Relaxed point defects in Cd2ZnSe2S (Cmc21)

Each is one defect in a periodic cell, named by the atoms that it adds and removes. Nearby atoms may have rearranged, and its site needn't be the most stable one. Unless it was free, the lattice is the bulk crystal's, which may come from another functional.

Cd in place of one S atom (Cd17S7Se16Zn8, charge -4), loosely relaxed in r2SCAN:
48
Lattice="0 -7.2011 6.7385 0 -7.2011 -6.7385 12.5692 0 0" pbc="T T T"
Cd 8.373 -4.881 -3.565
Zn 0.594 -4.657 -3.591
Zn 6.287 -8.312 -3.462
Cd 2.023 -8.484 -3.446
Cd 10.583 -8.356 -3.369
Cd 4.341 -4.892 -3.43
Se 10.736 -5.801 -2.755
Se 8.255 -9.552 -2.68
S 0.003 -9.743 -2.56
Se 4.346 -9.538 -2.59
S 6.377 -6.177 -2.49
Se 2.217 -6.058 -2.367
S 0.169 -2.604 -2.314
Cd 10.958 -13.449 -0.212
Zn 0.075 -9.856 -0.167
Zn 6.071 -13.273 -0.076
Zn 6.277 -6.169 -0.137
Cd 10.499 -5.615 -0.125
Cd 8.142 -2.324 -0.097
Cd 8.403 -9.585 0.018
Zn 0.121 -2.474 0.004
Cd 4.163 -2.317 0.047
Cd 4.241 -9.623 0.096
Cd 2.066 -5.957 0.237
Se 10.599 -8.145 0.381
Se 8.12 -12.181 0.532
Cd 1.022 -12.484 0.576
Se 4.067 -12.17 0.7
Se 8.109 -4.831 0.735
Se 10.502 -1.578 0.735
Se 1.973 -1.059 0.695
Se 4.399 -4.852 0.8
Se 1.979 -8.471 0.855
S 6.297 -8.277 0.876
S 6.202 -1.017 0.928
S 0.061 -4.61 0.951
Cd 11.188 -11.283 1.436
Cd 10.724 -8.834 3.007
Zn 6.279 -8.285 3.237
Zn 12.547 -4.72 3.291
Cd 8.303 -4.937 3.407
Cd 2.01 -8.308 3.533
Cd 4.163 -4.904 3.459
Se 10.596 -6.167 3.821
Se 8.243 -9.528 4.003
Se 4.353 -9.54 4.108
S 6.224 -6.2 4.272
Se 1.888 -5.819 4.38

Cd in place of one S atom (Cd17S7Se16Zn8, charge +1, atomic moments summing to 0.5 μB), relaxed in r2SCAN:
48
Lattice="0 -7.2011 6.7385 0 -7.2011 -6.7385 12.5692 0 0" pbc="T T T"
Zn 6.252 -8.247 -3.489
Cd 2.035 -8.39 -3.398
Cd 10.474 -8.415 -3.363
Cd 4.249 -4.846 -3.346
Cd 8.247 -4.838 -3.324
Zn 12.478 -4.647 -3.035
Se 4.311 -9.491 -2.65
S 12.549 -9.708 -2.611
Se 8.191 -9.499 -2.64
Se 1.937 -5.897 -2.557
S 6.249 -6.159 -2.467
Se 10.512 -5.935 -2.495
S 12.548 -2.478 -2.297
Zn 0.002 -9.348 -0.395
Cd 10.384 -13.265 -0.189
Cd 2.006 -13.174 -0.222
Zn 6.241 -13.323 -0.085
Zn 6.257 -6.148 -0.129
Cd 4.311 -9.574 -0.013
Cd 8.233 -9.553 -0.008
Zn 0 -2.495 0.022
Cd 8.239 -2.353 0.002
Cd 4.284 -2.339 -0.006
Cd 2.001 -5.966 0.105
Cd 10.496 -5.981 0.151
Se 4.26 -12.109 0.729
Se 8.229 -12.091 0.746
Se 1.946 -8.574 0.742
Se 4.327 -4.885 0.699
Se 8.179 -4.888 0.734
Se 10.568 -1.286 0.748
Se 1.97 -1.246 0.715
Se 10.611 -8.595 0.753
S 6.266 -8.231 0.914
S 12.537 -4.643 0.914
S 6.266 -1.02 0.911
Cd 12.537 -11.742 1.114
Zn 0 -4.668 3.243
Zn 6.267 -8.24 3.253
Cd 4.332 -4.816 3.338
Cd 1.979 -8.508 3.414
Cd 10.558 -8.496 3.423
Cd 8.204 -4.828 3.371
Se 1.979 -5.913 3.915
Se 10.575 -5.895 3.97
Se 4.324 -9.497 4.078
Se 8.215 -9.488 4.088
S 6.259 -6.163 4.311

Cd in place of one S atom (Cd17S7Se16Zn8, charge +3, atomic moments summing to 0.5 μB), relaxed in r2SCAN:
48
Lattice="0 -7.2011 6.7385 0 -7.2011 -6.7385 12.5692 0 0" pbc="T T T"
Zn 6.275 -8.258 -3.512
Cd 2.072 -8.482 -3.416
Cd 10.539 -8.439 -3.407
Cd 4.3 -4.788 -3.316
Cd 8.129 -4.83 -3.231
Zn 0.049 -4.726 -2.865
Se 4.356 -9.523 -2.688
Se 8.241 -9.478 -2.704
S 0.003 -9.717 -2.57
Se 2.016 -5.956 -2.644
Se 10.54 -5.9 -2.591
S 6.218 -6.201 -2.448
Zn 0.056 -9.211 -0.392
Cd 10.243 -13.462 -0.269
Cd 2.49 -13.407 -0.207
Zn 6.264 -13.372 -0.118
Cd 4.321 -9.532 -0.079
Cd 8.151 -9.503 -0.113
Zn 6.255 -6.178 -0.123
Zn 0.02 -2.554 -0.082
Cd 2.074 -5.973 0.036
Cd 4.339 -2.393 0.004
Cd 8.235 -2.403 -0.013
Cd 10.54 -5.882 0.136
Se 10.587 -8.607 0.74
Se 1.992 -8.546 0.739
Se 4.359 -4.911 0.712
Se 8.202 -4.933 0.696
Se 10.596 -1.388 0.711
Se 1.979 -1.347 0.702
Se 4.426 -12.036 0.772
Se 8.272 -12.04 0.788
S 6.259 -8.237 0.925
S 0.041 -4.668 0.9
S 6.305 -1.03 0.897
Cd 10.892 -11.259 1.658
Zn 0.059 -4.655 3.247
Zn 6.288 -8.242 3.254
Cd 4.343 -4.853 3.339
Cd 8.2 -4.803 3.328
Cd 2.034 -8.471 3.387
Cd 10.552 -8.368 3.46
Se 1.987 -5.901 4.026
Se 10.596 -5.814 3.973
Se 4.348 -9.466 4.1
Se 8.258 -9.479 4.068
S 12.56 -9.707 4.308
S 6.307 -6.165 4.305

Cd in place of one S atom (Cd17S7Se16Zn8, charge -1, atomic moments summing to 0.5 μB), relaxed in r2SCAN:
48
Lattice="0 -7.2011 6.7385 0 -7.2011 -6.7385 12.5692 0 0" pbc="T T T"
Cd 10.505 -8.353 -3.554
Zn 6.295 -8.291 -3.463
Cd 2.047 -8.43 -3.373
Cd 4.272 -4.909 -3.367
Cd 8.316 -4.863 -3.39
Zn 0.134 -4.733 -3.107
S 12.504 -9.715 -2.729
Se 8.269 -9.509 -2.656
Se 4.347 -9.534 -2.61
Se 10.613 -5.902 -2.575
S 6.318 -6.179 -2.459
Se 2.077 -6.013 -2.356
S 0.002 -2.536 -2.299
Zn 11.84 -10.032 -0.55
Cd 10.82 -12.491 -0.222
Zn 6.361 -13.352 -0.091
Cd 2.122 -13.265 -0.114
Zn 6.28 -6.124 -0.113
Cd 8.176 -9.563 0.025
Cd 4.348 -2.437 -0.018
Zn 12.528 -2.42 0.018
Cd 8.408 -2.193 0.004
Cd 4.166 -9.568 0.054
Cd 10.476 -5.898 0.061
Cd 1.961 -6.17 0.282
Se 10.664 -0.935 0.581
Se 4.438 -12.123 0.725
Se 8.296 -12.114 0.705
Se 1.699 -8.821 0.676
Se 10.476 -8.433 0.714
Se 8.179 -4.767 0.69
Se 2.062 -1.375 0.733
Se 4.307 -4.965 0.751
S 6.197 -8.226 0.91
S 12.544 -4.624 0.851
S 6.299 -1.057 0.919
Cd 0.522 -11.551 1.19
Zn 12.514 -4.688 3.174
Cd 1.962 -8.551 3.309
Zn 6.281 -8.268 3.252
Cd 8.28 -4.853 3.335
Cd 10.592 -8.569 3.373
Cd 4.311 -4.872 3.397
Se 1.954 -5.966 3.929
Se 10.584 -5.983 3.929
Se 4.325 -9.533 4.064
Se 8.224 -9.523 4.083
S 6.31 -6.181 4.293

Cd in place of one S atom (Cd17S7Se16Zn8, charge -3, atomic moments summing to 0.5 μB), loosely relaxed in r2SCAN:
48
Lattice="0 -7.2011 6.7385 0 -7.2011 -6.7385 12.5692 0 0" pbc="T T T"
Zn 6.279 -8.318 -3.477
Cd 8.316 -4.882 -3.542
Zn 0.839 -4.57 -3.534
Cd 10.53 -8.356 -3.409
Cd 4.367 -4.887 -3.411
Cd 2.002 -8.545 -3.343
Se 10.743 -5.777 -2.9
Se 8.243 -9.576 -2.725
Se 4.349 -9.55 -2.568
S 12.492 -9.782 -2.515
S 6.369 -6.198 -2.472
Se 2.268 -6.104 -2.312
S 0.21 -2.624 -2.254
Cd 10.99 -13.306 -0.339
Cd 10.514 -5.549 -0.259
Zn 12.269 -9.59 -0.191
Zn 6.166 -13.246 -0.085
Zn 6.256 -6.138 -0.115
Cd 8.189 -2.28 -0.098
Cd 8.244 -9.577 -0.041
Cd 4.203 -2.306 0.038
Cd 4.167 -9.593 0.108
Zn 0.109 -2.48 0.052
Cd 2.038 -6.02 0.301
Se 10.391 -8.068 0.361
Se 8.223 -12.152 0.545
Cd 1.237 -12.763 0.667
Se 4.137 -12.158 0.706
Se 8.134 -4.803 0.685
Se 10.544 -1.424 0.683
Se 1.819 -8.573 0.845
Se 4.356 -4.85 0.821
Se 1.983 -1.117 0.79
S 6.216 -8.248 0.894
S 6.225 -0.99 0.915
S 0.03 -4.625 0.96
Cd 11.478 -11.37 1.497
Cd 10.747 -8.968 2.953
Zn 6.283 -8.282 3.254
Zn 12.506 -4.769 3.304
Cd 8.33 -4.956 3.352
Cd 1.992 -8.304 3.529
Cd 4.19 -4.91 3.485
Se 10.593 -6.244 3.776
Se 8.254 -9.531 3.989
Se 4.335 -9.526 4.106
S 6.263 -6.188 4.273
Se 1.888 -5.819 4.384

Cd in place of one Se atom (Cd17S8Se15Zn8, charge +4), relaxed in r2SCAN:
48
Lattice="0 -7.2011 6.7385 0 -7.2011 -6.7385 12.5692 0 0" pbc="T T T"
Cd 2.079 -6.006 -4.604
Zn 6.359 -8.265 -3.491
Zn 12.057 -4.347 -3.518
Cd 2.068 -9.23 -3.352
Cd 10.503 -8.523 -3.414
Cd 8.415 -4.922 -3.295
Cd 4.964 -4.465 -3.306
Se 4.443 -9.559 -2.574
Se 8.234 -9.508 -2.588
Se 10.733 -6.012 -2.568
S 12.465 -9.848 -2.423
S 6.387 -6.222 -2.394
Cd 1.926 -13.068 -0.663
Zn 6.355 -13.38 -0.05
Zn 12.506 -9.713 -0.089
Zn 12.427 -2.481 -0.085
Cd 10.458 -13.149 0.042
Cd 8.25 -9.516 0.045
Zn 6.341 -6.165 -0.047
Cd 8.236 -2.407 0.009
Cd 4.321 -9.534 0.082
Cd 10.51 -6.004 0.094
Cd 4.281 -2.235 0.064
Se 1.945 -8.495 0.522
Cd 2.011 -5.895 0.512
Se 4.352 -4.817 0.581
Se 10.533 -1.27 0.718
Se 8.191 -12.05 0.806
Se 10.599 -8.544 0.786
Se 8.235 -4.912 0.79
Se 1.898 -1.133 0.823
Se 4.175 -12.16 0.86
S 12.497 -4.574 0.858
S 6.288 -1.035 0.949
S 0.074 -11.892 0.976
S 6.259 -8.233 0.99
Cd 1.961 -8.527 3.156
Cd 4.532 -4.839 3.233
Zn 12.385 -4.676 3.184
Zn 6.326 -8.219 3.32
Cd 10.477 -8.43 3.425
Cd 8.299 -4.833 3.428
Se 2.008 -5.859 3.605
Se 8.202 -9.573 4.114
Se 4.254 -9.339 4.15
Se 10.6 -5.927 4.158
S 0.035 -9.68 4.316
S 6.321 -6.157 4.372

Cd in place of one Se atom (Cd17S8Se15Zn8, charge -2, atomic moments summing to 1 μB), relaxed in r2SCAN:
48
Lattice="0 -7.2011 6.7385 0 -7.2011 -6.7385 12.5692 0 0" pbc="T T T"
S 6.306 -8.21 -5.748
Zn 12.368 -4.552 -3.707
Cd 1.969 -8.65 -3.495
Cd 10.605 -8.392 -3.434
Zn 6.239 -8.3 -3.395
Cd 8.178 -4.851 -3.374
Cd 1.673 -6.073 -3.036
Se 8.269 -9.485 -2.674
Se 10.508 -5.852 -2.705
Cd 4.105 -4.903 -2.738
S 12.474 -9.871 -2.558
Se 4.33 -9.547 -2.514
S 6.325 -6.213 -2.355
Cd 2.447 -5.756 -0.403
Zn 0.043 -9.65 -0.236
Zn 0.003 -2.64 -0.211
Cd 10.515 -13.166 -0.128
Cd 10.713 -5.913 -0.05
Zn 6.191 -13.277 0.028
Cd 8.266 -9.529 -0.019
Zn 6.406 -6.141 -0.024
Cd 4.364 -2.351 -0.012
Cd 8.277 -2.327 0.036
Cd 1.984 -13.165 0.197
Cd 4.206 -9.626 0.167
Se 1.973 -1.414 0.538
Se 10.607 -8.471 0.629
Se 1.936 -8.33 0.641
Se 10.65 -1.306 0.648
Se 8.229 -12.074 0.71
S 12.446 -11.752 0.707
Se 8.379 -4.887 0.72
S 0.199 -4.722 0.803
Se 4.282 -12.121 1.049
S 6.287 -8.248 0.958
Se 4.586 -4.816 0.959
Zn 0.054 -4.745 3.147
Cd 10.504 -8.455 3.281
Cd 1.979 -8.422 3.304
Zn 6.297 -8.22 3.298
Cd 8.26 -4.829 3.372
Cd 4.312 -4.883 3.578
Se 10.602 -5.925 3.968
Se 8.221 -9.507 4.108
Se 4.342 -9.411 4.08
S 12.501 -9.72 4.178
Se 1.954 -5.912 4.198
S 6.347 -6.165 4.406

Cd in place of one Se atom (Cd17S8Se15Zn8, charge +1, atomic moments summing to 0.5 μB), relaxed in r2SCAN:
48
Lattice="0 -7.2011 6.7385 0 -7.2011 -6.7385 12.5692 0 0" pbc="T T T"
Zn 12.159 -4.424 -3.632
Cd 2.084 -8.741 -3.517
Zn 6.344 -8.248 -3.505
Cd 4.442 -4.867 -3.537
Cd 10.568 -8.498 -3.409
Cd 8.309 -4.867 -3.358
Se 4.397 -9.503 -2.653
Se 8.26 -9.516 -2.654
Cd 1.962 -5.87 -2.609
Se 10.647 -5.949 -2.617
S 0.029 -9.712 -2.435
S 6.322 -6.174 -2.449
Zn 6.328 -13.363 -0.143
Zn 0.01 -9.694 -0.089
Zn 6.274 -6.13 -0.095
Zn 12.527 -2.532 -0.085
Cd 2.027 -13.124 0.002
Cd 10.53 -13.145 -0.007
Cd 4.31 -9.506 0.007
Cd 8.287 -9.547 -0.002
Cd 4.325 -2.377 -0.014
Cd 8.273 -2.351 -0.014
Cd 10.564 -5.931 0.063
Cd 1.886 -5.95 0.16
Se 4.367 -12.078 0.587
Se 1.961 -1.289 0.64
Se 8.234 -12.089 0.732
Se 10.614 -8.491 0.721
Se 4.292 -4.916 0.712
Se 8.226 -4.888 0.703
Se 10.594 -1.278 0.7
Se 1.975 -8.529 0.754
S 12.555 -11.831 0.883
S 6.305 -8.229 0.915
S 6.288 -1.038 0.901
S 12.493 -4.572 1.005
Zn 6.301 -8.288 3.255
Cd 8.27 -4.857 3.35
Zn 12.542 -4.641 3.334
Cd 2.046 -8.446 3.387
Cd 10.564 -8.416 3.373
Cd 4.311 -4.876 3.376
Se 4.345 -9.562 4.073
Se 8.263 -9.521 4.073
Se 1.953 -5.89 4.089
Se 10.598 -5.889 4.101
S 0.022 -9.75 4.295
S 6.299 -6.192 4.261

Cd in place of one Se atom (Cd17S8Se15Zn8, charge +3, atomic moments summing to 0.5 μB), relaxed in r2SCAN:
48
Lattice="0 -7.2011 6.7385 0 -7.2011 -6.7385 12.5692 0 0" pbc="T T T"
Cd 2.112 -6.005 -4.252
Zn 12.148 -4.426 -3.575
Zn 6.36 -8.263 -3.493
Cd 2.044 -8.967 -3.354
Cd 10.514 -8.502 -3.422
Cd 8.364 -4.884 -3.329
Cd 4.754 -4.602 -3.334
Se 4.418 -9.531 -2.609
Se 8.242 -9.516 -2.61
Se 10.679 -5.981 -2.602
S 12.49 -9.796 -2.43
S 6.363 -6.206 -2.408
Cd 1.963 -13.109 -0.473
Zn 6.326 -13.366 -0.06
Zn 12.51 -9.72 -0.091
Zn 6.33 -6.166 -0.057
Zn 12.489 -2.491 -0.092
Cd 10.492 -13.152 0.021
Cd 8.267 -9.528 0.031
Cd 8.248 -2.389 0.001
Cd 4.275 -2.255 0.035
Cd 4.328 -9.548 0.051
Cd 10.528 -5.982 0.063
Cd 2.013 -5.916 0.53
Se 1.956 -8.504 0.562
Se 4.349 -4.833 0.607
Se 10.562 -1.283 0.699
Se 4.211 -12.159 0.78
Se 8.208 -12.066 0.77
Se 10.602 -8.521 0.766
Se 8.236 -4.907 0.762
Se 1.912 -1.153 0.756
S 0.058 -11.882 0.906
S 12.512 -4.584 0.886
S 6.286 -1.039 0.935
S 6.27 -8.241 0.97
Cd 1.962 -8.512 3.209
Zn 12.432 -4.65 3.227
Zn 6.319 -8.233 3.307
Cd 4.447 -4.843 3.27
Cd 10.51 -8.438 3.41
Cd 8.289 -4.847 3.407
Se 1.98 -5.877 3.742
Se 8.22 -9.546 4.103
Se 4.272 -9.4 4.118
Se 10.601 -5.919 4.13
S 0.024 -9.731 4.297
S 6.3 -6.158 4.345

Cd in place of one Se atom (Cd17S8Se15Zn8, charge -1, atomic moments summing to 0.5 μB), loosely relaxed in r2SCAN:
48
Lattice="0 -7.2011 6.7385 0 -7.2011 -6.7385 12.5692 0 0" pbc="T T T"
S 6.329 -8.181 -5.769
Cd 1.718 -8.53 -3.702
Zn 12.215 -4.735 -3.713
Cd 10.506 -8.488 -3.418
Zn 6.191 -8.287 -3.422
Cd 8.168 -4.817 -3.38
Cd 1.723 -6.029 -2.775
Cd 4.183 -4.912 -2.84
Se 8.176 -9.538 -2.66
Se 10.436 -5.948 -2.653
Se 4.138 -9.356 -2.614
S 12.457 -9.846 -2.488
S 6.352 -6.214 -2.355
Zn 0.06 -9.663 -0.153
Cd 2.416 -5.608 -0.189
Zn 12.563 -2.661 -0.23
Cd 10.564 -13.18 -0.095
Zn 6.223 -13.259 -0.01
Cd 8.261 -9.54 -0.007
Zn 6.424 -6.141 -0.028
Cd 10.72 -5.951 0.012
Cd 4.407 -2.322 -0.032
Cd 8.287 -2.333 0.037
Cd 2.087 -13.162 0.051
Cd 4.211 -9.572 0.064
Se 1.981 -1.392 0.424
Se 1.947 -8.295 0.624
Se 8.271 -12.085 0.711
Se 10.612 -8.514 0.672
Se 8.395 -4.892 0.733
Se 10.67 -1.325 0.66
S 12.557 -11.819 0.768
S 6.283 -8.245 0.939
S 0.146 -4.681 0.896
Se 4.311 -12.062 0.97
Se 4.641 -4.761 0.966
Zn 0.025 -4.728 3.235
Cd 10.589 -8.553 3.324
Cd 2.012 -8.453 3.278
Zn 6.303 -8.201 3.278
Cd 8.29 -4.885 3.385
Cd 4.312 -4.729 3.591
Se 10.627 -5.999 4.008
S 0.032 -9.914 4.144
Se 8.236 -9.484 4.11
Se 4.366 -9.436 4.062
Se 1.987 -5.914 4.11
S 6.301 -6.132 4.373

Zn in place of one S atom (Cd16S7Se16Zn9, charge +2), relaxed in r2SCAN:
48
Lattice="0 -7.2011 6.7385 0 -7.2011 -6.7385 12.5692 0 0" pbc="T T T"
Zn 6.28 -8.25 -3.498
Cd 2.053 -8.456 -3.421
Cd 10.508 -8.46 -3.412
Cd 4.305 -4.814 -3.318
Cd 8.227 -4.836 -3.317
Zn 12.519 -4.761 -3.031
Se 4.337 -9.512 -2.686
Se 8.222 -9.499 -2.66
Se 1.976 -5.929 -2.67
S 12.567 -9.724 -2.579
S 6.263 -6.175 -2.457
Se 10.525 -5.963 -2.544
Zn 0.055 -9.254 -0.391
Cd 2.411 -13.392 -0.212
Zn 6.286 -13.332 -0.101
Cd 10.438 -13.248 -0.081
Cd 4.337 -9.532 -0.067
Zn 6.283 -6.156 -0.126
Zn 12.549 -2.564 -0.082
Cd 8.209 -9.561 -0.04
Cd 2.022 -5.945 0.009
Cd 4.333 -2.386 0
Cd 8.249 -2.353 0.004
Cd 10.509 -5.948 0.131
Se 1.994 -8.527 0.725
Se 4.335 -4.919 0.69
Se 8.203 -4.894 0.738
Se 1.96 -1.354 0.69
Se 10.606 -1.312 0.701
Se 8.234 -12.084 0.76
Se 4.366 -12.045 0.761
Se 10.61 -8.603 0.773
S 6.282 -8.23 0.915
S 12.565 -4.669 0.911
S 6.279 -1.02 0.907
Zn 11.657 -11.208 1.28
Zn 6.282 -8.243 3.251
Cd 4.327 -4.845 3.323
Zn 12.566 -4.676 3.254
Cd 2.004 -8.49 3.385
Cd 8.22 -4.834 3.379
Cd 10.529 -8.426 3.48
Se 1.965 -5.908 4.007
Se 4.331 -9.477 4.087
Se 8.222 -9.495 4.09
Se 10.596 -5.865 4.062
S 12.55 -9.754 4.3
S 6.27 -6.167 4.303

Zn in place of one S atom (Cd16S7Se16Zn9, charge +4), loosely relaxed in r2SCAN:
48
Lattice="0 -7.2011 6.7385 0 -7.2011 -6.7385 12.5692 0 0" pbc="T T T"
Zn 6.264 -8.287 -3.583
Cd 2.129 -8.488 -3.389
Cd 10.664 -8.484 -3.448
Cd 4.31 -4.808 -3.342
Cd 8.201 -5.04 -3.024
Se 8.297 -9.503 -2.92
Zn 0.05 -4.735 -2.809
Se 4.407 -9.574 -2.709
Se 2.032 -5.959 -2.667
Se 10.619 -5.979 -2.596
S 0.077 -9.743 -2.542
S 6.179 -6.272 -2.447
Cd 8.083 -9.449 -0.41
Zn 0.07 -9.264 -0.358
Cd 2.492 -13.463 -0.234
Zn 6.156 -13.398 -0.168
Cd 10.193 -13.41 -0.2
Cd 4.321 -9.556 -0.11
Zn 6.208 -6.242 -0.119
Zn 0.123 -2.576 -0.106
Cd 2.097 -5.98 0.009
Cd 4.382 -2.427 -0.014
Cd 10.579 -5.863 0.093
Cd 8.345 -2.443 0.158
Se 8.203 -4.995 0.63
Se 4.398 -12.052 0.749
Se 2.014 -8.551 0.721
Se 10.595 -8.608 0.742
Se 4.375 -4.931 0.71
Se 2.047 -1.383 0.728
Se 10.698 -1.359 0.662
Se 8.274 -11.999 0.831
S 6.363 -1.037 0.832
S 6.304 -8.305 0.906
S 0.068 -4.68 0.901
Zn 9.346 -10.235 1.997
Zn 6.347 -8.266 3.235
Zn 0.137 -4.653 3.239
Cd 4.377 -4.899 3.326
Cd 8.25 -4.872 3.262
Cd 2.142 -8.505 3.354
Cd 10.807 -8.23 3.541
Se 2.026 -5.944 4.005
Se 4.446 -9.502 4.088
Se 8.386 -9.502 4.063
Se 10.647 -5.727 4.053
S 0.1 -9.727 4.295
S 6.371 -6.194 4.284

Zn in place of one S atom (Cd16S7Se16Zn9, charge -2), relaxed in r2SCAN:
48
Lattice="0 -7.2011 6.7385 0 -7.2011 -6.7385 12.5692 0 0" pbc="T T T"
Cd 10.533 -8.361 -3.501
Zn 6.294 -8.303 -3.46
Cd 2.034 -8.376 -3.416
Cd 4.203 -4.96 -3.372
Cd 8.304 -4.876 -3.385
Zn 0.004 -4.634 -3.338
S 12.539 -9.72 -2.684
Se 4.33 -9.54 -2.631
Se 8.267 -9.511 -2.631
S 6.295 -6.186 -2.461
Se 10.588 -5.895 -2.55
Se 1.959 -5.967 -2.378
S 12.533 -2.525 -2.271
Zn 12.025 -10.003 -0.427
Cd 1.94 -13.083 -0.248
Zn 6.369 -13.37 -0.063
Cd 10.927 -12.384 -0.101
Zn 6.275 -6.137 -0.115
Cd 4.195 -9.66 0.043
Zn 0.003 -2.397 0.042
Cd 4.316 -2.426 -0.018
Cd 8.445 -2.203 0.02
Cd 8.21 -9.574 0.062
Cd 10.475 -5.879 0.075
Cd 1.927 -6.223 0.264
Se 10.68 -0.938 0.631
Se 4.432 -12.19 0.725
Se 8.322 -12.135 0.71
Se 1.707 -8.919 0.655
Se 10.494 -8.407 0.735
Se 4.295 -4.975 0.702
Se 8.164 -4.774 0.72
Se 2.077 -1.276 0.691
S 6.195 -8.246 0.913
S 12.541 -4.609 0.855
S 6.316 -1.093 0.92
Zn 0.552 -11.595 1.169
Zn 12.534 -4.681 3.177
Cd 1.929 -8.633 3.297
Zn 6.271 -8.286 3.265
Cd 4.332 -4.878 3.35
Cd 10.598 -8.515 3.388
Cd 8.312 -4.865 3.371
Se 1.981 -6.02 3.77
Se 10.614 -5.946 4.028
Se 4.319 -9.566 4.052
Se 8.231 -9.524 4.094
S 6.315 -6.191 4.301

Zn in place of one S atom (Cd16S7Se16Zn9, charge -4), loosely relaxed in r2SCAN:
48
Lattice="0 -7.2011 6.7385 0 -7.2011 -6.7385 12.5692 0 0" pbc="T T T"
Zn 0.728 -4.604 -3.558
Zn 6.285 -8.319 -3.491
Cd 8.327 -4.871 -3.541
Cd 10.562 -8.337 -3.366
Cd 4.365 -4.872 -3.392
Cd 1.971 -8.547 -3.329
Se 10.767 -5.738 -2.929
Se 8.245 -9.569 -2.734
Se 4.346 -9.533 -2.569
S 12.494 -9.776 -2.459
S 6.373 -6.197 -2.473
Se 2.242 -6.078 -2.34
S 0.254 -2.62 -2.256
Cd 10.848 -13.243 -0.275
Cd 10.51 -5.534 -0.281
Zn 6.16 -13.233 -0.099
Zn 12.276 -9.724 -0.069
Zn 6.262 -6.116 -0.111
Cd 8.215 -2.277 -0.136
Cd 8.248 -9.535 -0.049
Zn 0.081 -2.473 0.047
Cd 4.197 -2.278 0.046
Cd 4.154 -9.564 0.116
Se 10.399 -8.066 0.347
Cd 2.024 -5.969 0.289
Cd 1.287 -12.734 0.579
Se 8.183 -12.109 0.55
Se 4.139 -12.136 0.716
Se 8.128 -4.786 0.698
Se 10.54 -1.423 0.712
Se 1.833 -8.512 0.85
Se 4.358 -4.824 0.812
Se 1.967 -1.102 0.794
S 6.214 -8.226 0.895
S 6.239 -0.976 0.9
S 0.012 -4.606 0.986
Zn 11.706 -11.563 1.386
Cd 10.868 -9.382 2.708
Zn 6.337 -8.285 3.256
Zn 12.45 -4.747 3.34
Cd 8.401 -4.965 3.369
Cd 2.016 -8.275 3.53
Cd 4.201 -4.9 3.482
Se 10.618 -6.285 3.812
Se 8.337 -9.508 3.951
Se 4.373 -9.508 4.112
S 6.277 -6.18 4.265
Se 1.891 -5.79 4.393

Zn in place of one S atom (Cd16S7Se16Zn9, charge +3, atomic moments summing to 0.5 μB), loosely relaxed in r2SCAN:
48
Lattice="0 -7.2011 6.7385 0 -7.2011 -6.7385 12.5692 0 0" pbc="T T T"
Zn 6.289 -8.278 -3.523
Cd 10.579 -8.466 -3.42
Cd 2.1 -8.442 -3.415
Cd 4.264 -4.802 -3.299
Zn 12.444 -4.676 -3.209
Cd 8.142 -4.868 -3.122
Se 1.899 -5.885 -2.774
Se 4.365 -9.545 -2.707
Se 8.263 -9.474 -2.708
S 0.051 -9.711 -2.564
Se 10.514 -5.965 -2.561
S 6.182 -6.222 -2.43
Zn 0.103 -9.209 -0.384
Cd 2.496 -13.407 -0.154
Cd 10.323 -13.419 -0.192
Zn 6.24 -13.397 -0.144
Cd 4.336 -9.533 -0.096
Cd 8.147 -9.477 -0.126
Zn 6.215 -6.19 -0.088
Cd 2.034 -5.962 -0.098
Zn 0.064 -2.601 -0.115
Cd 8.302 -2.38 -0.055
Cd 4.378 -2.392 0.043
Cd 10.53 -5.901 0.119
Se 2.036 -8.506 0.731
Se 4.305 -4.928 0.716
Se 8.193 -4.926 0.688
Se 2.005 -1.372 0.699
Se 10.663 -1.383 0.699
Se 4.465 -12.034 0.781
Se 10.627 -8.694 0.783
Se 8.349 -12.003 0.856
S 0.034 -4.692 0.906
S 6.365 -1.031 0.895
S 6.267 -8.248 0.952
Zn 10.62 -11.121 1.576
Zn 0.08 -4.646 3.23
Zn 6.343 -8.281 3.291
Cd 8.214 -4.797 3.317
Cd 2.094 -8.472 3.397
Cd 4.315 -4.9 3.354
Cd 10.651 -8.316 3.514
Se 8.336 -9.484 4.045
Se 10.609 -5.769 4.028
Se 4.393 -9.484 4.133
Se 1.972 -5.914 4.076
S 0.044 -9.722 4.281
S 6.33 -6.172 4.297

Zn in place of one S atom (Cd16S7Se16Zn9, charge -1, atomic moments summing to 0.5 μB), relaxed in r2SCAN:
48
Lattice="0 -7.2011 6.7385 0 -7.2011 -6.7385 12.5692 0 0" pbc="T T T"
Cd 10.512 -8.355 -3.543
Zn 6.293 -8.291 -3.463
Cd 2.033 -8.446 -3.388
Cd 4.276 -4.912 -3.356
Cd 8.326 -4.867 -3.401
Zn 0.163 -4.714 -3.262
S 12.502 -9.725 -2.698
Se 8.268 -9.505 -2.657
Se 4.338 -9.538 -2.616
Se 10.643 -5.885 -2.616
S 6.325 -6.178 -2.455
Se 2.06 -6.016 -2.395
S 12.555 -2.559 -2.321
Zn 11.988 -10 -0.462
Cd 10.885 -12.449 -0.178
Zn 6.364 -13.36 -0.096
Zn 6.271 -6.119 -0.104
Cd 2.047 -13.182 -0.034
Cd 4.169 -9.591 0.048
Cd 8.178 -9.561 0.024
Cd 10.488 -5.899 0.02
Cd 4.322 -2.427 -0.011
Zn 12.524 -2.439 0
Cd 8.416 -2.197 0.004
Cd 1.934 -6.208 0.234
Se 10.674 -0.943 0.587
Se 4.433 -12.139 0.731
Se 8.316 -12.117 0.689
Se 1.681 -8.882 0.703
Se 10.482 -8.433 0.708
Se 4.275 -4.975 0.743
Se 8.189 -4.778 0.688
Se 2.035 -1.339 0.714
S 6.188 -8.231 0.91
S 12.551 -4.637 0.857
S 6.298 -1.067 0.917
Zn 0.472 -11.547 1.17
Zn 12.519 -4.692 3.181
Cd 1.946 -8.543 3.346
Zn 6.277 -8.272 3.257
Cd 8.288 -4.852 3.338
Cd 10.59 -8.541 3.373
Cd 4.293 -4.884 3.395
Se 1.942 -5.963 3.984
Se 10.589 -5.962 3.978
Se 4.318 -9.535 4.067
Se 8.226 -9.523 4.079
S 6.308 -6.178 4.286
